Relaxed structures from a DFT study of atomic P adsorbed on Ru/Si-terminated CsCl-type RuSi(110)

They can include metastable forms and reference structures, such as a clean host or a free molecule. Learned potentials proposed many of the starting structures, and made any amorphous part.

A slab (PRu32Si32), relaxed in rev-vdW-DF2 with the first 32 atoms held:
65
Lattice="10.1525 0 0 -3.3842 9.5719 0 0 0 20" pbc="T T F"
Ru 0.846 1.196 6
Si 3.384 1.196 6
Ru 5.922 1.196 6
Si 8.46 1.196 6
Si 0 3.59 6
Ru 2.538 3.59 6
Si 5.076 3.59 6
Ru 7.614 3.59 6
Ru -0.846 5.982 6
Si 1.692 5.982 6
Ru 4.23 5.982 6
Si 6.768 5.982 6
Si -1.692 8.375 6
Ru 0.846 8.375 6
Si 3.384 8.375 6
Ru 5.922 8.375 6
Si 0 0 8.072
Ru 2.538 0 8.072
Si 5.076 0 8.072
Ru 7.614 0 8.072
Ru -0.846 2.393 8.072
Si 1.692 2.393 8.072
Ru 4.23 2.393 8.072
Si 6.768 2.393 8.072
Si -1.692 4.786 8.072
Ru 0.846 4.786 8.072
Si 3.384 4.786 8.072
Ru 5.922 4.786 8.072
Ru -2.538 7.179 8.072
Si 0 7.179 8.072
Ru 2.538 7.179 8.072
Si 5.076 7.179 8.072
Ru 0.861 1.186 10.106
Ru 5.926 1.201 10.085
Ru 2.538 3.59 10.088
Ru 7.615 3.59 10.092
Ru -0.849 5.979 10.085
Ru 4.216 5.993 10.107
Ru 0.846 8.376 10.097
Ru 5.923 8.375 10.087
Si 3.384 1.199 10.188
Si 8.465 1.202 10.178
Si -0.004 3.583 10.178
Si 5.08 3.595 10.178
Si 1.693 5.979 10.189
Si 6.764 5.976 10.178
Si -1.695 8.375 10.188
Si 3.387 8.375 10.189
Ru 7.635 0.015 12.121
Ru -0.84 2.388 12.125
Ru 4.239 2.416 12.121
Ru 0.837 4.76 12.121
Ru 5.917 4.789 12.125
Ru 2.502 7.203 12.149
Ru 7.594 7.162 12.121
Ru -0.81 9.546 12.148
Si 5.162 0.117 12.243
Si -0.083 7.058 12.244
Si 0.046 0.01 12.264
Si 1.697 2.346 12.264
Si 6.794 2.426 12.297
Si 8.438 4.75 12.297
Si 3.382 4.829 12.263
Si 5.034 7.166 12.264
P 0.842 8.377 13.874

A slab (PRu32Si32), relaxed in rev-vdW-DF2 with the first 32 atoms held:
65
Lattice="10.1525 0 0 -3.3842 9.5719 0 0 0 20" pbc="T T F"
Ru 0.846 1.196 6
Si 3.384 1.196 6
Ru 5.922 1.196 6
Si 8.46 1.196 6
Si 0 3.59 6
Ru 2.538 3.59 6
Si 5.076 3.59 6
Ru 7.614 3.59 6
Ru -0.846 5.982 6
Si 1.692 5.982 6
Ru 4.23 5.982 6
Si 6.768 5.982 6
Si -1.692 8.375 6
Ru 0.846 8.375 6
Si 3.384 8.375 6
Ru 5.922 8.375 6
Si 0 0 8.072
Ru 2.538 0 8.072
Si 5.076 0 8.072
Ru 7.614 0 8.072
Ru -0.846 2.393 8.072
Si 1.692 2.393 8.072
Ru 4.23 2.393 8.072
Si 6.768 2.393 8.072
Si -1.692 4.786 8.072
Ru 0.846 4.786 8.072
Si 3.384 4.786 8.072
Ru 5.922 4.786 8.072
Ru -2.538 7.179 8.072
Si 0 7.179 8.072
Ru 2.538 7.179 8.072
Si 5.076 7.179 8.072
Ru 0.844 1.197 10.091
Si 3.395 1.219 10.137
Ru 5.923 1.185 10.085
Ru 2.553 3.581 10.075
Ru 7.623 3.59 10.085
Ru 4.242 5.97 10.075
Si 6.751 5.964 10.137
Ru 5.92 8.376 10.092
Si 8.452 1.202 10.183
Si -0.001 3.583 10.173
Si 5.082 3.586 10.185
Ru -0.867 6.013 10.158
Si 1.716 5.966 10.164
Si -1.713 8.389 10.215
Ru 0.808 8.381 10.159
Si 3.39 8.379 10.173
Ru 7.588 0.007 12.13
Ru 4.228 2.36 12.112
Ru 9.291 2.417 12.13
Ru 0.896 4.719 12.106
Ru 5.952 4.8 12.112
Ru 2.619 7.155 12.107
Ru 2.456 0.072 12.192
Si 10.067 0.061 12.21
Si 6.765 2.396 12.245
Si 3.413 4.765 12.236
Ru 7.52 7.232 12.192
Si 1.69 2.376 12.335
Si -1.669 4.824 12.273
Si 0.217 7.026 12.298
Si 5.092 7.189 12.336
Si 1.665 9.538 12.273
P -1.109 7.964 13.844
